Relaxed structures from a DFT study of an O vacancy near the interface of amorphous HfO2 on amorphous InGaZn4O7

They can include metastable forms and reference structures, such as a clean host or a free molecule. Learned potentials proposed many of the starting structures, and made any amorphous part.

A reaction's end (Ga11H2Hf40In11O156Zn44), relaxed in r2SCAN:
264
Lattice="11 0 0 0 11 0 0 0 26.5684" pbc="T T T"
O 4.546 8.598 0.039
Zn 10.035 0.832 0.462
O 10.961 7.269 0.549
O 3.012 6.517 0.626
In 1.464 2.674 0.89
O 6.936 9.111 0.917
Zn 7.345 7.185 1.077
O 2.053 9.96 1.06
O 6.187 5.624 1.252
Zn 5.797 1.888 1.418
Zn 3.06 8.395 1.396
O 5.148 0.016 1.54
O 1.375 4.649 1.488
In 8.14 10.705 1.759
O 10.678 2.085 1.964
Zn 4.398 5.872 1.957
Zn 3.281 0.101 2.116
Zn 10.232 7.794 2.265
O 5.095 3.486 2.412
O 7.484 1.683 2.548
O 2.498 1.853 2.518
Zn 5.638 9.226 2.459
O 8.74 4.292 2.694
Zn 6.765 4.406 2.705
O 8.418 7.347 2.766
O 4.366 7.834 2.787
Ga 9.092 2.526 2.856
Zn 1.443 5.25 3.282
O 7.049 10.033 3.608
Zn 0.812 1.94 3.672
O 3.397 5.531 3.669
O 0.061 6.527 3.702
In 3.616 3.246 3.774
O 10.292 9.156 3.891
O 3.935 10.628 3.967
In 8.903 5.784 4.167
Zn 5.754 0.338 4.299
O 9.866 1.904 4.505
O 1.624 3.584 4.453
Ga 3.724 7.209 4.462
Zn 8.207 8.766 4.479
O 6.929 4.961 4.626
O 2.207 8.385 4.551
Zn 10.106 10.95 4.633
Ga 0.423 7.968 4.814
O 4.968 2.128 4.99
O 1.206 0.342 5.062
Ga 2.7 10.101 5.155
Zn 6.297 3.418 5.506
O 8.202 7.255 5.686
O 5.008 7.456 5.722
O 9.921 4.976 5.872
Zn 0.912 4.695 5.964
Zn 9.482 3.076 6.127
O 8.871 10.43 6.063
Zn 6.442 6.191 6.155
O 5.973 10.907 6.325
O 2.168 6.044 6.468
Ga 1.124 1.37 6.626
O 0.022 7.968 6.59
Zn 4.617 1.322 6.733
O 7.695 2.453 6.729
Zn 5.326 9.065 6.752
Ga 7.645 0.527 6.904
O 0.356 2.991 6.941
O 5.28 4.532 6.915
O 3.307 9.622 6.854
In 9.404 6.601 7.338
O 2.798 1.21 7.389
Zn 10.131 9.599 7.354
Zn 3.618 5.284 7.49
O 0.099 0.283 7.714
Zn 1.844 7.552 7.688
O 7.566 5.555 7.969
O 6.311 8.372 8.338
In 6.53 3.665 8.435
Ga 2.639 10.477 8.444
O 5.199 2.018 8.479
O 7.686 0.276 8.718
Zn 0.612 3.898 8.732
O 10.655 5.592 8.725
O 9.369 8.412 8.748
O 1.465 9.076 8.848
O 2.564 4.137 8.936
O 3.482 6.89 8.892
Zn 3.291 2.354 9.204
Ga 0.223 0.934 9.442
Zn 4.604 8.37 9.451
Zn 5.734 0.555 9.602
In 6.699 6.471 9.625
O 4.179 10.266 9.577
O 2.024 0.767 9.825
O 10.646 2.599 9.82
In 7.68 9.356 9.797
O 5.344 4.879 10.057
In 10.932 8.956 10.309
Zn 8.278 1.344 10.417
O 7.359 3.103 10.397
O 10.086 10.891 10.389
In 3.292 5.495 10.475
Ga 10.266 5.924 10.468
O 8.413 6.117 10.871
O 6.034 8.014 10.86
O 4.065 2.088 11.033
O 0.528 7.119 11.059
O 6.89 10.996 11.079
Zn 5.573 3.324 11.376
O 8.93 8.876 11.495
In 3.327 10.979 11.519
Zn 8.41 4.254 11.616
O 10.411 4.548 11.709
Zn 10.759 2.62 11.784
O 1.58 9.789 11.916
O 2.283 4.581 12.097
O 3.709 6.886 12.108
Zn 2.057 7.947 12.162
O 9.075 1.584 12.302
Zn 9.416 10.62 12.269
Zn 2.736 2.651 12.404
Zn 8.303 7.389 12.534
Ga 5.158 7.949 12.594
O 4.717 9.747 12.585
Zn 6.395 10.773 12.941
O 1.012 1.81 12.973
Zn 0.571 5.423 13.061
O 5.131 3.995 13.172
O 6.56 7.018 13.401
O 3.708 0.942 13.452
O 8.171 4.082 13.537
Zn 3.47 5.101 13.636
Zn 1.054 10.851 13.689
O 6.538 1.606 13.786
O 9.56 6.642 13.841
O 1.4 7.092 13.766
Ga 8.273 2.252 13.88
Zn 6.476 5.08 13.945
O 10.222 9.946 13.894
Zn 10.751 8.089 14.328
O 7.193 9.579 14.277
O 2.942 3.193 14.405
O 10.936 4.236 14.609
Zn 4.084 10.26 14.589
Hf 4.801 2.231 14.679
O 4.542 8.188 14.693
O 2.2 9.705 14.863
Hf 1.132 2.664 15.004
O 9.346 1.514 15.185
Hf 9.27 5.223 15.285
Hf 2.603 7.699 15.394
Hf 8.775 10.279 15.401
O 3.115 5.739 15.461
Hf 6.543 7.828 15.514
O 0.985 0.817 15.596
O 7.257 5.864 15.581
O 4.767 0.673 16.011
O 5.094 3.747 16.057
O 0.667 7.925 16.139
O 8.496 8.306 16.103
O 8.194 3.723 16.203
O 7.552 0.447 16.532
O 10.258 9.958 16.698
O 1.844 3.283 16.827
Hf 1.325 10.233 16.866
O 9.796 5.973 17.047
O 5.41 6.565 17.007
O 5.895 9.099 16.99
Hf 3.393 4.612 17.145
Hf 8.758 2.05 17.215
O 2.941 8.752 17.154
Hf 6.618 4.707 17.361
Hf 10.168 7.939 17.496
Hf 5.855 0.059 17.649
O 1.951 0.665 18.072
O 10.271 3.474 18.06
Hf 4.502 7.925 18.167
O 10.181 1.007 18.307
O 7.276 2.865 18.325
O 2.998 6.224 18.344
Hf 0.927 2.263 18.544
O 4.913 4.27 18.515
O 7.716 5.811 18.72
O 0.461 9.248 18.663
O 8.789 8.635 18.906
O 7.5 0.287 18.991
O 4.759 9.872 18.974
O 5.094 1.497 19.206
O 2.339 3.787 19.233
Hf 9.601 5.078 19.157
O 0.2 6.603 19.154
Hf 9.351 10.581 19.549
O 5.655 7.398 19.81
Hf 4.217 3.234 20.111
Hf 1.837 5.668 20.066
Hf 7.242 1.998 20.29
Hf 7.693 7.645 20.261
O 8.671 3.621 20.41
Hf 1.187 8.916 20.475
O 2.449 10.451 20.536
O 0.685 1.982 20.561
Hf 4.42 10.989 20.571
O 2.748 7.566 20.651
O 8.99 1.117 20.834
O 10.957 4.632 20.782
O 8.987 6.36 20.923
O 10.853 10.392 21
O 5.942 3.413 21.113
O 3.596 4.985 21.199
O 3.44 1.681 21.316
O 8.387 9.517 21.283
O 6.226 0.526 21.427
Hf 10.038 2.705 21.585
Hf 4.732 7.366 21.641
O 4.757 9.435 21.885
Hf 1.656 0.753 21.966
O 10.971 7.897 21.984
O 6.745 7.98 22.126
O 1.446 5.891 22.323
Hf 10.251 5.859 22.43
O 5.819 5.877 22.583
O 7.899 2.515 22.714
O 1.534 9.646 22.716
Hf 6.683 10.03 22.683
Hf 9.99 9.864 22.814
O 10.832 1.133 22.976
O 1.827 3.105 22.978
Hf 6.588 4.063 22.968
Hf 2.965 4.632 23.134
O 10.354 3.861 23.269
O 3.619 7.262 23.343
O 8.334 5.454 23.428
Hf 1.611 7.749 23.373
O 4.675 3.492 23.625
O 8.95 8.167 23.649
O 8.369 10.846 23.607
O 2.237 0.827 24.003
Hf 7.142 7.059 24.027
O 5.799 0.594 24.207
O 0.056 6.645 24.444
Hf 0.586 2.408 24.525
O 6.228 8.922 24.492
Hf 7.733 1.51 24.637
Hf 4.039 1.883 24.822
O 10.872 9.643 24.785
Zn 9.2 4.141 24.936
O 2.538 5.605 24.88
O 7.269 3.581 24.993
O 5.654 6.09 25.165
O 2.191 8.365 25.225
O 9.563 1.961 25.336
Hf 3.974 7.132 25.432
Hf 9.911 7.96 25.449
O 2.42 2.899 25.599
H 8.706 9.764 25.568
Hf 1.882 10.373 25.602
O 3.79 0.07 25.809
O 0.046 4.117 25.787
O 8.22 6.973 25.872
H 8.291 9.328 26.027
Hf 5.674 10.236 26.067
O 0.782 0.998 26.211
Zn 5.956 4.413 26.248
O 5.1 2.642 26.31
O 7.225 0.596 26.399
Hf 1.145 5.727 26.387

A reaction's end (Ga11H2Hf40In11O156Zn44), relaxed in r2SCAN:
264
Lattice="11 0 0 0 11 0 0 0 26.5684" pbc="T T T"
O 4.546 8.617 0.006
Zn 10.055 0.906 0.287
O 0.071 6.968 0.547
O 3.112 6.428 0.559
In 1.561 2.593 0.87
H 9.557 8.86 0.86
O 6.862 9.088 0.936
O 2.041 9.95 0.976
Zn 7.34 7.192 1.099
O 6.198 5.614 1.251
Zn 2.97 8.339 1.285
O 5.215 0.069 1.521
Zn 5.674 1.979 1.5
O 1.525 4.55 1.476
H 9.632 10.885 1.509
In 7.815 10.768 1.741
O 10.711 2.084 1.911
Zn 3.278 0.028 2.032
Zn 4.382 5.804 1.963
Zn 10.081 7.887 2.115
O 7.533 1.759 2.41
O 2.544 1.798 2.529
O 5.068 3.56 2.482
Zn 5.543 9.178 2.462
O 8.764 4.323 2.68
Zn 6.79 4.447 2.714
O 4.271 7.804 2.74
Ga 9.145 2.569 2.796
O 8.32 7.333 2.839
Zn 1.362 5.264 3.222
Zn 0.81 1.905 3.632
O 0.001 6.563 3.63
O 6.974 10.04 3.622
O 3.327 5.526 3.679
In 3.555 3.268 3.801
O 10.205 9.203 3.891
O 3.906 10.549 3.91
In 8.907 5.798 4.173
Zn 5.655 0.285 4.365
O 1.554 3.578 4.418
Ga 3.663 7.208 4.436
Zn 8.165 8.738 4.445
O 9.84 1.908 4.462
O 6.942 4.93 4.64
O 2.146 8.38 4.557
Zn 10.068 10.97 4.66
Ga 0.346 7.992 4.754
O 4.915 2.111 4.995
O 1.194 0.355 5.05
Ga 2.663 10.089 5.129
Zn 6.255 3.404 5.5
O 8.156 7.257 5.712
O 4.972 7.461 5.681
Zn 0.891 4.69 5.94
O 9.908 4.98 5.871
Zn 9.455 3.077 6.095
Zn 6.413 6.193 6.125
O 8.841 10.454 6.083
O 5.938 10.903 6.355
O 2.14 6.023 6.483
O 10.981 7.966 6.55
Ga 1.107 1.372 6.621
O 7.67 2.453 6.721
Zn 4.588 1.326 6.758
Zn 5.291 9.043 6.756
O 3.293 9.655 6.831
Ga 7.614 0.536 6.919
O 0.324 2.985 6.929
O 5.264 4.54 6.907
In 9.38 6.601 7.338
Zn 10.107 9.593 7.341
O 2.772 1.229 7.405
Zn 3.601 5.282 7.495
O 0.101 0.267 7.71
Zn 1.789 7.531 7.672
O 7.561 5.54 7.988
O 6.291 8.364 8.338
In 6.52 3.669 8.43
Ga 2.617 10.469 8.437
O 5.187 2.026 8.49
O 7.663 0.28 8.731
Zn 0.593 3.901 8.713
O 10.647 5.603 8.726
O 9.356 8.411 8.749
O 1.45 9.056 8.833
O 2.546 4.131 8.939
O 3.463 6.886 8.894
Zn 3.268 2.349 9.215
Ga 0.211 0.929 9.435
Zn 4.588 8.36 9.45
Zn 5.715 0.552 9.607
In 6.693 6.463 9.634
O 4.164 10.258 9.571
O 2.01 0.75 9.831
O 10.648 2.597 9.817
In 7.665 9.352 9.797
O 5.329 4.875 10.055
In 10.921 8.945 10.302
Zn 8.257 1.347 10.424
O 7.353 3.109 10.403
O 10.077 10.88 10.379
In 3.277 5.49 10.472
Ga 10.258 5.918 10.473
O 8.407 6.113 10.888
O 6.024 8.006 10.861
O 4.059 2.077 11.035
O 0.519 7.116 11.07
O 6.876 10.993 11.085
Zn 5.567 3.324 11.37
O 8.914 8.869 11.497
In 3.323 10.969 11.52
Zn 8.406 4.251 11.633
O 10.41 4.545 11.718
Zn 10.768 2.618 11.779
O 1.58 9.782 11.92
O 2.279 4.574 12.1
O 3.707 6.87 12.124
Zn 2.057 7.942 12.166
O 9.08 1.586 12.296
Zn 9.412 10.617 12.253
Zn 2.745 2.647 12.412
Zn 8.302 7.383 12.552
Ga 5.16 7.937 12.595
O 4.708 9.731 12.589
Zn 6.386 10.763 12.943
O 1.015 1.809 12.982
Zn 0.573 5.427 13.064
O 5.147 3.989 13.168
O 6.551 7.006 13.418
O 3.72 0.933 13.457
O 8.188 4.083 13.561
Zn 3.493 5.109 13.614
Zn 1.055 10.851 13.693
O 6.554 1.596 13.79
O 1.399 7.098 13.776
Ga 8.286 2.253 13.879
O 9.562 6.65 13.866
O 10.222 9.954 13.876
Zn 6.487 5.064 13.975
Zn 10.759 8.103 14.329
O 7.185 9.571 14.278
O 2.963 3.192 14.409
O 10.953 4.251 14.629
Zn 4.089 10.255 14.6
Hf 4.819 2.217 14.68
O 4.54 8.196 14.721
O 2.2 9.708 14.875
Hf 1.15 2.675 15.003
O 9.352 1.508 15.185
Hf 9.296 5.235 15.322
O 3.135 5.74 15.439
Hf 2.599 7.695 15.41
Hf 8.765 10.297 15.379
Hf 6.53 7.821 15.531
O 1.012 0.836 15.621
O 7.282 5.866 15.603
O 4.783 0.669 16.023
O 5.138 3.75 16.035
O 8.491 8.317 16.109
O 8.235 3.73 16.233
O 0.673 7.924 16.154
O 7.555 0.45 16.532
O 10.276 9.969 16.629
O 1.869 3.276 16.826
Hf 1.335 10.248 16.868
O 5.417 6.555 17.014
O 5.899 9.087 17.016
Hf 3.423 4.601 17.112
O 9.838 5.993 17.098
Hf 8.774 2.032 17.23
O 2.923 8.746 17.18
Hf 6.642 4.697 17.374
Hf 10.131 7.992 17.464
Hf 5.87 0.05 17.668
O 1.986 0.636 18.122
O 10.3 3.477 18.077
Hf 4.494 7.909 18.186
O 10.202 0.995 18.303
O 7.289 2.849 18.331
O 3.014 6.193 18.308
Hf 0.95 2.252 18.545
O 4.928 4.244 18.494
O 7.736 5.8 18.743
O 0.371 9.347 18.664
O 8.79 8.646 18.901
O 7.545 0.27 18.994
O 4.718 9.872 18.969
O 5.124 1.466 19.207
O 2.359 3.756 19.232
Hf 9.628 5.082 19.179
O 0.3 6.748 19.267
Hf 9.407 10.57 19.603
O 5.687 7.407 19.802
Hf 4.237 3.191 20.08
Hf 1.887 5.64 20.065
Hf 7.263 1.973 20.296
Hf 7.72 7.63 20.256
O 8.694 3.625 20.393
Hf 1.12 8.766 20.391
O 0.681 1.943 20.552
O 2.805 7.545 20.588
Hf 4.409 10.95 20.589
O 9.029 1.114 20.838
O 10.994 4.624 20.759
O 2.455 10.251 20.772
O 9.055 6.375 20.921
O 5.955 3.391 21.098
O 10.923 10.319 21.102
O 3.394 1.639 21.235
O 3.635 4.963 21.167
O 8.404 9.489 21.271
O 6.23 0.51 21.421
Hf 10.059 2.715 21.58
Hf 4.755 7.351 21.635
O 4.848 9.409 21.858
Hf 1.625 0.717 21.961
O 0.06 7.911 22.021
O 6.806 7.911 22.129
O 1.501 5.884 22.281
Hf 10.293 5.868 22.452
O 5.764 5.849 22.595
Hf 6.765 9.977 22.617
O 7.927 2.52 22.678
O 1.801 3.133 22.898
Hf 6.601 4.068 22.947
O 10.846 1.162 22.998
Hf 10.07 9.829 22.988
Hf 3.01 4.585 23.086
O 1.354 9.716 23.24
O 10.359 3.892 23.255
O 3.674 7.444 23.35
O 8.339 5.467 23.401
Hf 1.641 7.665 23.459
O 8.393 10.864 23.547
O 4.699 3.445 23.595
O 9.007 8.195 23.756
O 2.323 0.92 23.947
Hf 7.211 7.071 24.07
O 5.813 0.647 24.233
O 0.065 6.642 24.429
Hf 0.628 2.469 24.488
O 6.267 8.94 24.458
Hf 7.749 1.487 24.576
O 2.57 5.686 24.732
Hf 4.08 1.874 24.837
Zn 9.201 4.145 24.935
O 7.277 3.572 24.962
O 10.658 9.759 25.104
O 5.704 6.096 25.165
O 9.569 1.982 25.301
O 2.138 8.295 25.327
Hf 4.032 7.143 25.406
Hf 1.834 10.357 25.413
O 2.461 3.012 25.548
Hf 9.951 7.941 25.662
O 3.785 0.053 25.772
O 0.038 4.08 25.763
O 8.228 6.96 25.908
Hf 5.681 10.221 26.009
O 0.855 1.041 26.13
Zn 6.003 4.423 26.242
O 7.371 0.448 26.308
O 5.116 2.666 26.345
Hf 1.25 5.597 26.347

A reaction's end (Ga11H2Hf40In11O156Zn44), relaxed in r2SCAN:
264
Lattice="11 0 0 0 11 0 0 0 26.5684" pbc="T T T"
O 4.484 8.618 0.1
O 10.93 7.221 0.56
O 2.971 6.535 0.659
In 1.421 2.599 0.857
O 6.926 9.076 0.909
Zn 7.362 7.161 1.094
Zn 10.932 10.866 1.149
O 1.812 10.039 1.19
O 6.189 5.603 1.297
Zn 5.953 1.792 1.417
Zn 2.909 8.473 1.361
O 1.332 4.579 1.49
O 5.122 10.994 1.493
In 8.294 10.595 1.612
Zn 4.436 6.049 1.943
Zn 3.275 0.111 2.089
O 10.847 1.765 2.059
Zn 10.251 7.88 2.264
O 7.728 1.516 2.393
Zn 5.64 9.242 2.449
O 2.592 1.898 2.471
O 5.348 3.3 2.51
O 8.866 4.198 2.692
Zn 6.89 4.391 2.694
Ga 9.246 2.428 2.813
O 8.459 7.308 2.763
O 4.294 7.91 2.78
Zn 1.508 5.232 3.259
O 3.479 5.522 3.626
O 7.072 10.014 3.589
Zn 0.962 1.92 3.736
In 3.731 3.247 3.718
O 0.125 6.533 3.683
O 10.322 9.161 3.934
O 3.952 10.649 3.961
In 9.005 5.752 4.142
Zn 5.781 0.284 4.338
O 9.934 1.904 4.536
O 1.738 3.586 4.46
Ga 3.737 7.205 4.467
Zn 8.207 8.742 4.461
O 7.038 4.934 4.621
O 2.231 8.385 4.581
Zn 10.135 10.957 4.677
Ga 0.453 7.955 4.829
O 5.019 2.106 5.017
O 1.26 0.34 5.087
Ga 2.746 10.095 5.166
Zn 6.346 3.407 5.485
O 8.261 7.238 5.671
O 5.066 7.456 5.687
O 10.002 4.98 5.872
Zn 0.997 4.692 5.957
Zn 9.532 3.084 6.119
Zn 6.505 6.184 6.114
O 8.899 10.433 6.091
O 2.247 6.066 6.432
O 6.006 10.896 6.357
Ga 1.167 1.372 6.648
O 0.069 7.963 6.61
O 7.742 2.459 6.742
Zn 4.657 1.331 6.752
Zn 5.363 9.047 6.754
Ga 7.679 0.537 6.921
O 0.417 3.002 6.945
O 5.336 4.549 6.895
O 3.339 9.601 6.87
In 9.449 6.598 7.335
O 2.839 1.198 7.413
Zn 10.166 9.598 7.364
Zn 3.675 5.297 7.482
O 0.129 0.29 7.727
Zn 1.907 7.584 7.665
O 7.616 5.56 7.976
O 6.344 8.374 8.347
In 6.575 3.678 8.423
O 5.233 2.039 8.494
Ga 2.671 10.483 8.458
O 7.71 0.291 8.737
Zn 0.646 3.912 8.732
O 10.685 5.599 8.739
O 9.399 8.417 8.759
O 2.601 4.154 8.926
O 3.514 6.907 8.885
O 1.498 9.085 8.862
Zn 3.321 2.369 9.212
Ga 0.249 0.947 9.453
Zn 4.632 8.386 9.455
Zn 5.757 0.568 9.612
In 6.729 6.484 9.617
O 4.207 10.28 9.592
O 2.049 0.783 9.841
O 10.678 2.616 9.823
In 7.708 9.368 9.801
O 5.363 4.902 10.048
In 10.956 8.967 10.315
Zn 8.287 1.373 10.418
O 7.381 3.134 10.405
O 10.108 10.901 10.392
In 3.311 5.514 10.469
Ga 10.282 5.939 10.476
O 8.43 6.139 10.885
O 6.056 8.022 10.864
O 4.085 2.111 11.045
O 6.913 0.01 11.091
O 0.542 7.133 11.079
Zn 5.59 3.358 11.372
In 3.337 0 11.527
O 8.941 8.887 11.504
Zn 8.419 4.284 11.638
O 10.421 4.572 11.729
Zn 10.776 2.647 11.783
O 1.593 9.809 11.93
O 2.292 4.608 12.094
O 3.721 6.899 12.118
Zn 2.075 7.968 12.172
O 9.088 1.618 12.296
Zn 9.416 10.646 12.251
Zn 2.754 2.681 12.403
Zn 8.307 7.405 12.551
Ga 5.175 7.965 12.582
O 4.718 9.755 12.59
Zn 6.387 10.796 12.94
O 1.026 1.841 12.98
Zn 0.578 5.46 13.071
O 5.151 4.023 13.171
O 6.555 7.039 13.423
O 3.719 0.956 13.463
O 8.187 4.119 13.565
Zn 3.494 5.139 13.624
Zn 1.055 10.884 13.691
O 6.547 1.628 13.786
O 1.397 7.133 13.778
Ga 8.278 2.288 13.867
O 9.555 6.68 13.882
O 10.217 9.99 13.878
Zn 6.488 5.098 13.98
Zn 10.754 8.14 14.324
O 7.17 9.601 14.282
O 2.963 3.224 14.403
O 10.944 4.285 14.639
Zn 4.087 10.279 14.604
Hf 4.813 2.248 14.684
O 4.527 8.224 14.728
O 2.192 9.743 14.885
Hf 1.15 2.712 14.998
O 9.321 1.537 15.184
Hf 9.289 5.272 15.34
O 3.116 5.771 15.449
Hf 2.586 7.728 15.418
Hf 8.747 10.341 15.371
Hf 6.516 7.853 15.531
O 0.989 0.876 15.611
O 7.272 5.902 15.613
O 4.772 0.699 16.026
O 5.115 3.778 16.045
O 8.474 8.357 16.115
O 8.212 3.769 16.237
O 0.652 7.956 16.154
O 7.541 0.474 16.55
O 10.255 10.012 16.618
O 1.853 3.32 16.825
Hf 1.316 10.287 16.863
O 5.389 6.572 17.018
O 5.882 9.111 17.016
Hf 3.404 4.645 17.132
O 9.826 6.034 17.124
Hf 8.746 2.074 17.225
O 2.904 8.774 17.194
Hf 6.612 4.718 17.38
Hf 10.103 8.042 17.458
Hf 5.85 0.077 17.675
O 1.959 0.69 18.099
O 10.269 3.516 18.068
Hf 4.48 7.931 18.188
O 10.167 1.034 18.301
O 7.257 2.861 18.336
O 2.996 6.23 18.341
Hf 0.923 2.299 18.533
O 4.901 4.265 18.512
O 0.335 9.397 18.639
O 7.697 5.816 18.745
O 8.76 8.668 18.918
O 7.501 0.279 19.017
O 4.726 9.882 18.978
O 5.091 1.486 19.219
O 2.328 3.793 19.24
Hf 9.58 5.105 19.184
O 0.31 6.838 19.318
Hf 9.373 10.607 19.573
O 5.647 7.418 19.825
Hf 4.198 3.218 20.1
Hf 1.857 5.664 20.102
Hf 7.223 1.983 20.32
Hf 7.676 7.681 20.287
O 8.667 3.634 20.387
Hf 1.083 8.767 20.357
O 0.648 1.981 20.535
O 2.764 7.567 20.65
O 2.407 10.297 20.638
Hf 4.364 10.962 20.581
O 10.961 4.672 20.741
O 8.998 1.12 20.849
O 8.999 6.402 20.925
O 5.913 3.406 21.109
O 10.894 10.335 21.055
O 3.354 1.656 21.233
O 3.594 4.988 21.211
O 8.382 9.515 21.304
O 6.178 0.514 21.439
Hf 10.032 2.734 21.58
Hf 4.705 7.361 21.655
Hf 1.592 0.716 21.905
O 4.732 9.431 21.904
O 0.018 7.964 22.035
O 6.72 7.978 22.146
O 1.439 5.916 22.321
Hf 10.234 5.893 22.457
O 5.768 5.869 22.63
O 7.863 2.51 22.675
Hf 6.626 10.034 22.719
Hf 9.941 9.84 22.847
O 1.743 3.195 22.945
O 10.819 1.146 22.956
Hf 6.552 4.037 22.979
O 1.535 9.745 23.103
O 10.328 3.942 23.211
Hf 2.949 4.63 23.151
O 8.28 5.434 23.423
O 3.618 7.324 23.379
Hf 1.609 7.722 23.436
O 4.629 3.452 23.625
O 8.934 8.099 23.639
O 8.327 10.829 23.616
O 2.287 0.968 23.89
Hf 7.095 7.03 24.041
O 5.766 0.575 24.245
O 0.034 6.644 24.449
Hf 0.544 2.447 24.512
O 6.17 8.891 24.518
Hf 7.77 1.51 24.664
O 10.722 9.642 24.845
Hf 4.047 1.877 24.874
Zn 9.158 4.142 24.904
O 2.511 5.648 24.875
O 7.183 3.563 24.98
O 9.553 2.125 25.121
O 5.606 6.082 25.221
Hf 1.804 10.417 25.19
O 2.134 8.358 25.303
Hf 3.949 7.156 25.468
Hf 9.867 7.929 25.484
H 8.648 9.718 25.546
O 2.403 2.911 25.602
O 3.696 0.007 25.756
O 0.031 4.135 25.772
O 8.183 6.919 25.875
H 8.201 9.254 25.94
O 0.747 0.92 26.115
Hf 5.626 10.229 26.075
Zn 5.918 4.391 26.284
O 7.287 0.515 26.391
O 5.098 2.603 26.376
Hf 1.129 5.706 26.414
